Relaxed crystal structures

MgZrN2 (R-3m), relaxed in r2SCAN:
{"group": "R-3m", "cell": {"a": 3.214, "c": 15.383}, "sites": [["Zr", "3a", 0, 0, 0], ["Mg", "3b", 0, 0, 0.5], ["N", "6c", 0, 0, 0.2539]]}

Mg3Sc10N12 (R3), relaxed in r2SCAN:
{"group": "R3", "cell": {"a": 11.445, "c": 7.805}, "sites": [["Mg", "9b", 0.5282, 0.1418, 0.5133], ["Sc", "9b", 0.4718, 0.862, 0.4772], ["Sc", "9b", 0.232, 0.9194, 0.4908], ["Sc", "9b", 0.7703, 0.0857, 0.488], ["Sc", "3a", 0, 0, 0.4826], ["N", "9b", 0.2241, 0.9263, -0.0035], ["N", "9b", 0.7695, 0.0743, -0.0086], ["N", "9b", 0.5383, 0.155, 0], ["N", "9b", 0.4615, 0.8465, -0.0037]]}

MgAl2N2 (R-3m), relaxed in r2SCAN:
{"group": "R-3m", "cell": {"a": 3.01, "c": 21.514}, "sites": [["Mg", "3a", 0, 0, 0], ["Al", "6c", 0, 0, 0.4391], ["N", "6c", 0, 0, 0.2685]]}

MgAl4N4 (R-3m), relaxed in r2SCAN:
{"group": "R-3m", "cell": {"a": 3.046, "c": 36.871}, "sites": [["Mg", "3a", 0, 0, 0], ["Al", "6c", 0, 0, 0.2724], ["Al", "6c", 0, 0, 0.4644], ["N", "6c", 0, 0, 0.3714], ["N", "6c", 0, 0, 0.2235]]}

MgBe6N4 (R-3m), relaxed in r2SCAN:
{"group": "R-3m", "cell": {"a": 2.843, "c": 35.132}, "sites": [["Mg", "3a", 0, 0, 0], ["Be", "6c", 0, 0, 0.2797], ["Be", "6c", 0, 0, 0.4261], ["Be", "6c", 0, 0, 0.1387], ["N", "6c", 0, 0, 0.3738], ["N", "6c", 0, 0, 0.2279]]}

MgBe4N3 (P-31m), relaxed in r2SCAN:
{"group": "P-31m", "cell": {"a": 4.97, "c": 5.726}, "sites": [["Mg", "2c", "1/3", "2/3", 0], ["Be", "2e", 0, 0, 0.1715], ["Be", "6k", 0.6542, 0, 0.3769], ["N", "6k", 0.3286, 0, 0.3007]]}

MgBe2N2 (P-3m1), relaxed in r2SCAN:
{"group": "P-3m1", "cell": {"a": 2.939, "c": 5.06}, "sites": [["Mg", "1a", 0, 0, 0], ["Be", "2d", "1/3", "2/3", 0.6279], ["N", "2d", "1/3", "2/3", 0.2774]]}

Mg3Be10N8 (P-3m1), relaxed in r2SCAN:
{"group": "P-3m1", "cell": {"a": 2.904, "c": 21.797}, "sites": [["Mg", "1a", 0, 0, 0], ["Mg", "2c", 0, 0, 0.233], ["Be", "2c", 0, 0, 0.4523], ["Be", "2d", "1/3", "2/3", 0.9135], ["Be", "2d", "1/3", "2/3", 0.1465], ["Be", "2d", "1/3", "2/3", 0.6807], ["Be", "2d", "1/3", "2/3", 0.3808], ["N", "2d", "1/3", "2/3", 0.0646], ["N", "2d", "1/3", "2/3", 0.8316], ["N", "2d", "1/3", "2/3", 0.2978], ["N", "2d", "1/3", "2/3", 0.5986]]}

Mg7Be16N15 (P-31m), relaxed in r2SCAN:
{"group": "P-31m", "cell": {"a": 5.067, "c": 25.951}, "sites": [["Mg", "2c", "1/3", "2/3", 0], ["Mg", "2e", 0, 0, 0.2074], ["Mg", "4h", "1/3", "2/3", 0.207], ["Mg", "2e", 0, 0, 0.4024], ["Mg", "4h", "1/3", "2/3", 0.4024], ["Be", "2e", 0, 0, 0.0377], ["Be", "6k", 0.6515, 0, 0.0832], ["Be", "6k", 0.3297, 0, 0.1347], ["Be", "6k", 0.6664, 0, 0.2797], ["Be", "6k", 0.3332, 0, 0.3298], ["Be", "6k", 0.6667, 0, 0.475], ["N", "6k", 0.3274, 0, 0.0659], ["N", "6k", 0.6654, 0, 0.1528], ["N", "6k", 0.3332, 0, 0.2612], ["N", "6k", 0.6666, 0, 0.3482], ["N", "6k", 0.3333, 0, 0.4565]]}

Mg7Be16N15 (C2/m), relaxed in r2SCAN:
{"group": "C2/m", "cell": {"a": 15.204, "b": 2.924, "c": 25.993, "beta": 89.14}, "sites": [["Mg", "4i", 0.3582, 0, 0.0061], ["Mg", "4i", 0.0079, 0, 0.208], ["Mg", "4i", 0.3398, 0, 0.2067], ["Mg", "4i", 0.6745, 0, 0.2078], ["Mg", "4i", 0.0024, 0, 0.4025], ["Mg", "4i", 0.3358, 0, 0.4025], ["Mg", "4i", 0.6692, 0, 0.4026], ["Be", "4i", 0.0084, 0, 0.039], ["Be", "4i", 0.2321, 0, 0.075], ["Be", "4i", 0.5696, 0, 0.0871], ["Be", "4i", 0.8949, 0, 0.0863], ["Be", "4i", 0.1232, 0, 0.1357], ["Be", "4i", 0.4539, 0, 0.1365], ["Be", "4i", 0.7831, 0, 0.1332], ["Be", "4i", 0.2279, 0, 0.2801], ["Be", "4i", 0.5613, 0, 0.2802], ["Be", "4i", 0.8943, 0, 0.2797], ["Be", "4i", 0.1155, 0, 0.3301], ["Be", "4i", 0.4486, 0, 0.3299], ["Be", "4i", 0.7821, 0, 0.3301], ["Be", "4i", 0.2229, 0, 0.475], ["Be", "4i", 0.5562, 0, 0.475], ["Be", "4i", 0.8895, 0, 0.475], ["N", "4i", 0.1175, 0, 0.0651], ["N", "4i", 0.4586, 0, 0.0711], ["N", "4i", 0.7908, 0, 0.0613], ["N", "4i", 0.2308, 0, 0.1516], ["N", "4i", 0.5663, 0, 0.1544], ["N", "4i", 0.8962, 0, 0.1538], ["N", "4i", 0.1173, 0, 0.2618], ["N", "4i", 0.4506, 0, 0.2615], ["N", "4i", 0.7837, 0, 0.2615], ["N", "4i", 0.2261, 0, 0.3485], ["N", "4i", 0.5594, 0, 0.3485], ["N", "4i", 0.8927, 0, 0.3483], ["N", "4i", 0.1122, 0, 0.4566], ["N", "4i", 0.4456, 0, 0.4566], ["N", "4i", 0.7789, 0, 0.4566]]}

Mg7Be16N15 (C2/m), relaxed in SCAN:
{"group": "C2/m", "cell": {"a": 54.67, "b": 2.92, "c": 7.196, "beta": 84.89}, "sites": [["Mg", "4i", 0.5294, 0, 0.7827], ["Mg", "4i", 0.0686, 0, 0.5088], ["Mg", "4i", 0.6027, 0, 0.2339], ["Mg", "4i", 0.1349, 0, 0.9576], ["Mg", "4i", 0.6678, 0, 0.6844], ["Mg", "4i", 0.2007, 0, 0.4108], ["Mg", "4i", 0.7336, 0, 0.1369], ["Be", "4i", 0.014, 0, 0.0838], ["Be", "4i", 0.0041, 0, 0.3624], ["Be", "4i", 0.5415, 0, 0.125], ["Be", "4i", 0.0707, 0, 0.8505], ["Be", "4i", 0.6044, 0, 0.5825], ["Be", "4i", 0.1376, 0, 0.3096], ["Be", "4i", 0.6703, 0, 0.0352], ["Be", "4i", 0.2032, 0, 0.7615], ["Be", "4i", 0.7361, 0, 0.4878], ["Be", "4i", 0.4671, 0, 0.5774], ["Be", "4i", 0.9318, 0, 0.8428], ["Be", "4i", 0.4008, 0, 0.1187], ["Be", "4i", 0.8677, 0, 0.3924], ["Be", "4i", 0.3346, 0, 0.6662], ["Be", "4i", 0.8018, 0, 0.9401], ["Be", "4i", 0.2689, 0, 0.2139], ["N", "4i", 0.0443, 0, 0.9981], ["N", "4i", 0.5758, 0, 0.7204], ["N", "4i", 0.1094, 0, 0.449], ["N", "4i", 0.6423, 0, 0.1753], ["N", "4i", 0.175, 0, 0.9011], ["N", "4i", 0.7079, 0, 0.6275], ["N", "4i", 0.2408, 0, 0.3536], ["N", "4i", 0.7737, 0, 0.0797], ["N", "4i", 0.5134, 0, 0.2463], ["N", "4i", 0.9739, 0, 0.4492], ["N", "4i", 0.4373, 0, 0.7093], ["N", "4i", 0.9051, 0, 0.985], ["N", "4i", 0.3725, 0, 0.2584], ["N", "4i", 0.8394, 0, 0.5319], ["N", "4i", 0.3065, 0, 0.806]]}

Mg7Be16N15 (C2/m), relaxed in SCAN:
{"group": "C2/m", "cell": {"a": 11.461, "b": 2.923, "c": 34.148, "beta": 88.72}, "sites": [["Mg", "4i", 0.4279, 0, 0.0619], ["Mg", "4i", 0.8305, 0, 0.1353], ["Mg", "4i", 0.2238, 0, 0.2016], ["Mg", "4i", 0.6185, 0, 0.268], ["Mg", "4i", 0.0132, 0, 0.3343], ["Mg", "4i", 0.4079, 0, 0.4006], ["Mg", "4i", 0.8026, 0, 0.4669], ["Be", "4i", 0.0702, 0, 0.0157], ["Be", "4i", 0.2082, 0, 0.9798], ["Be", "4i", 0.6433, 0, 0.0536], ["Be", "4i", 0.0403, 0, 0.1157], ["Be", "4i", 0.4403, 0, 0.1821], ["Be", "4i", 0.8353, 0, 0.2483], ["Be", "4i", 0.2301, 0, 0.3146], ["Be", "4i", 0.6248, 0, 0.3809], ["Be", "4i", 0.0195, 0, 0.4472], ["Be", "4i", 0.7822, 0, 0.9101], ["Be", "4i", 0.3881, 0, 0.8452], ["Be", "4i", -0.0069, 0, 0.7787], ["Be", "4i", 0.5984, 0, 0.7124], ["Be", "4i", 0.2037, 0, 0.6461], ["Be", "4i", 0.809, 0, 0.5798], ["Be", "4i", 0.4142, 0, 0.5135], ["N", "4i", 0.0775, 0, 0.067], ["N", "4i", 0.4724, 0, 0.1316], ["N", "4i", 0.8684, 0, 0.1979], ["N", "4i", 0.2632, 0, 0.2641], ["N", "4i", 0.658, 0, 0.3304], ["N", "4i", 0.0527, 0, 0.3967], ["N", "4i", 0.4475, 0, 0.463], ["N", "4i", 0.6562, 0, 1.004], ["N", "4i", 0.2133, 0, 0.9282], ["N", "4i", 0.8152, 0, 0.8609], ["N", "4i", 0.421, 0, 0.7946], ["N", "4i", 0.0263, 0, 0.7282], ["N", "4i", 0.6316, 0, 0.6619], ["N", "4i", 0.237, 0, 0.5956], ["N", "4i", 0.8422, 0, 0.5293]]}

Mg7Be16N15 (P-1), relaxed in SCAN:
{"group": "P-1", "cell": {"a": 5.059, "b": 7.221, "c": 16.92, "alpha": 85.11, "beta": 81.34, "gamma": 69.58}, "sites": [["Mg", "2i", 0.4103, 0.1153, 0.0646], ["Mg", "2i", 0.8182, 0.2379, 0.1289], ["Mg", "2i", 0.2133, 0.3785, 0.2017], ["Mg", "2i", 0.6107, 0.5141, 0.2686], ["Mg", "2i", 0.0064, 0.6537, 0.3355], ["Mg", "2i", 0.4027, 0.7922, 0.4016], ["Mg", "2i", 0.8009, 0.9311, 0.467], ["Be", "2i", 0.9517, 0.1077, 0.9626], ["Be", "2i", 0.9939, 0.3634, 0.9916], ["Be", "2i", 0.5664, 0.2495, 0.9186], ["Be", "2i", 0.1924, 0.1121, 0.8509], ["Be", "2i", 0.7833, 0.976, 0.7904], ["Be", "2i", 0.3825, 0.8375, 0.7252], ["Be", "2i", 0.9851, 0.7015, 0.6582], ["Be", "2i", 0.5881, 0.5635, 0.5917], ["Be", "2i", 0.1913, 0.4253, 0.5255], ["Be", "2i", 0.4008, 0.4742, 0.0596], ["Be", "2i", 0.8072, 0.5959, 0.1303], ["Be", "2i", 0.2031, 0.7327, 0.1971], ["Be", "2i", 0.597, 0.8714, 0.2638], ["Be", "2i", 0.9986, 0.0107, 0.3273], ["Be", "2i", 0.3967, 0.1489, 0.393], ["Be", "2i", 0.7944, 0.287, 0.4592], ["N", "2i", 0.6778, 0.3124, 0.0017], ["N", "2i", 0.2639, 0.1929, 0.9358], ["N", "2i", 0.8631, 0.068, 0.8709], ["N", "2i", 0.4691, 0.9179, 0.8099], ["N", "2i", 0.0673, 0.7842, 0.7435], ["N", "2i", 0.6701, 0.6461, 0.6767], ["N", "2i", 0.2727, 0.5087, 0.6104], ["N", "2i", 0.8758, 0.3701, 0.5443], ["N", "2i", 0.0882, 0.4128, 0.0783], ["N", "2i", 0.4923, 0.5397, 0.148], ["N", "2i", 0.8857, 0.6788, 0.2159], ["N", "2i", 0.2859, 0.8172, 0.2812], ["N", "2i", 0.6824, 0.9564, 0.346], ["N", "2i", 0.0805, 0.0939, 0.4121], ["N", "2i", 0.4782, 0.2318, 0.4783]]}

Mg7Be16N15 (C2/m), relaxed in SCAN:
{"group": "C2/m", "cell": {"a": 21.267, "b": 2.921, "c": 20.819, "beta": 117.76}, "sites": [["Mg", "4i", 0.5277, 0, 0.1147], ["Mg", "4i", 0.069, 0, 0.263], ["Mg", "4i", 0.6018, 0, 0.3991], ["Mg", "4i", 0.1329, 0, 0.5327], ["Mg", "4i", 0.6634, 0, 0.6648], ["Mg", "4i", 0.193, 0, 0.7954], ["Mg", "4i", 0.7292, 0, 0.9302], ["Be", "4i", 0.0511, 0, 0.0163], ["Be", "4i", 0.0856, 0, 0.9383], ["Be", "4i", 0.627, 0, 0.0781], ["Be", "4i", 0.146, 0, 0.2027], ["Be", "4i", 0.6784, 0, 0.3355], ["Be", "4i", 0.2103, 0, 0.4689], ["Be", "4i", 0.7418, 0, 0.602], ["Be", "4i", 0.2725, 0, 0.7341], ["Be", "4i", 0.7986, 0, 0.8623], ["Be", "4i", 0.3346, 0, -0.0007], ["Be", "4i", 0.5403, 0, 0.8054], ["Be", "4i", 0.0067, 0, 0.6696], ["Be", "4i", 0.4758, 0, 0.5358], ["Be", "4i", 0.9454, 0, 0.4027], ["Be", "4i", 0.4148, 0, 0.27], ["Be", "4i", 0.8779, 0, 0.1375], ["N", "4i", 0.1088, 0, 0.1095], ["N", "4i", 0.5807, 0, 0.9843], ["N", "4i", 0.6332, 0, 0.24], ["N", "4i", 0.1646, 0, 0.3735], ["N", "4i", 0.6961, 0, 0.5068], ["N", "4i", 0.2271, 0, 0.6395], ["N", "4i", 0.7563, 0, 0.7705], ["N", "4i", 0.2854, 0, 0.9017], ["N", "4i", 0.8255, 0, 0.0404], ["N", "4i", 0.0295, 0, 0.8464], ["N", "4i", 0.4932, 0, 0.7092], ["N", "4i", 0.9614, 0, 0.5743], ["N", "4i", 0.4308, 0, 0.4409], ["N", "4i", 0.9006, 0, 0.3082], ["N", "4i", 0.3676, 0, 0.1755]]}

Mg7Be16N15 (C2/m), relaxed in r2SCAN:
{"group": "C2/m", "cell": {"a": 11.578, "b": 2.924, "c": 34.036, "beta": 89.41}, "sites": [["Mg", "4i", 0.4274, 0, 0.0602], ["Mg", "4i", 0.8238, 0, 0.1327], ["Mg", "4i", 0.2185, 0, 0.2004], ["Mg", "4i", 0.6136, 0, 0.2667], ["Mg", "4i", 0.0098, 0, 0.3334], ["Mg", "4i", 0.4059, 0, 0.4], ["Mg", "4i", 0.802, 0, 0.4667], ["Be", "4i", 0.0724, 0, 0.0122], ["Be", "4i", 0.1059, 0, 0.0732], ["Be", "4i", 0.5016, 0, 0.1351], ["Be", "4i", 0.8998, 0, 0.2023], ["Be", "4i", 0.2959, 0, 0.2692], ["Be", "4i", 0.6919, 0, 0.3358], ["Be", "4i", 0.088, 0, 0.4024], ["Be", "4i", 0.4841, 0, 0.4691], ["Be", "4i", 0.6904, 0, 0.0032], ["Be", "4i", 0.2603, 0, 0.9347], ["Be", "4i", 0.8597, 0, 0.8674], ["Be", "4i", 0.4647, 0, 0.8024], ["Be", "4i", 0.0683, 0, 0.7357], ["Be", "4i", 0.6723, 0, 0.669], ["Be", "4i", 0.2762, 0, 0.6023], ["Be", "4i", 0.8801, 0, 0.5357], ["N", "4i", 0.177, 0, 0.9771], ["N", "4i", 0.6057, 0, 0.0439], ["N", "4i", -0.0005, 0, 0.1072], ["N", "4i", 0.3976, 0, 0.1738], ["N", "4i", 0.7938, 0, 0.2406], ["N", "4i", 0.1898, 0, 0.3072], ["N", "4i", 0.5859, 0, 0.3738], ["N", "4i", 0.982, 0, 0.4405], ["N", "4i", 0.7542, 0, 0.9066], ["N", "4i", 0.3587, 0, 0.8401], ["N", "4i", 0.9624, 0, 0.7737], ["N", "4i", 0.5663, 0, 0.707], ["N", "4i", 0.1702, 0, 0.6404], ["N", "4i", 0.7741, 0, 0.5737], ["N", "4i", 0.378, 0, 0.5071]]}
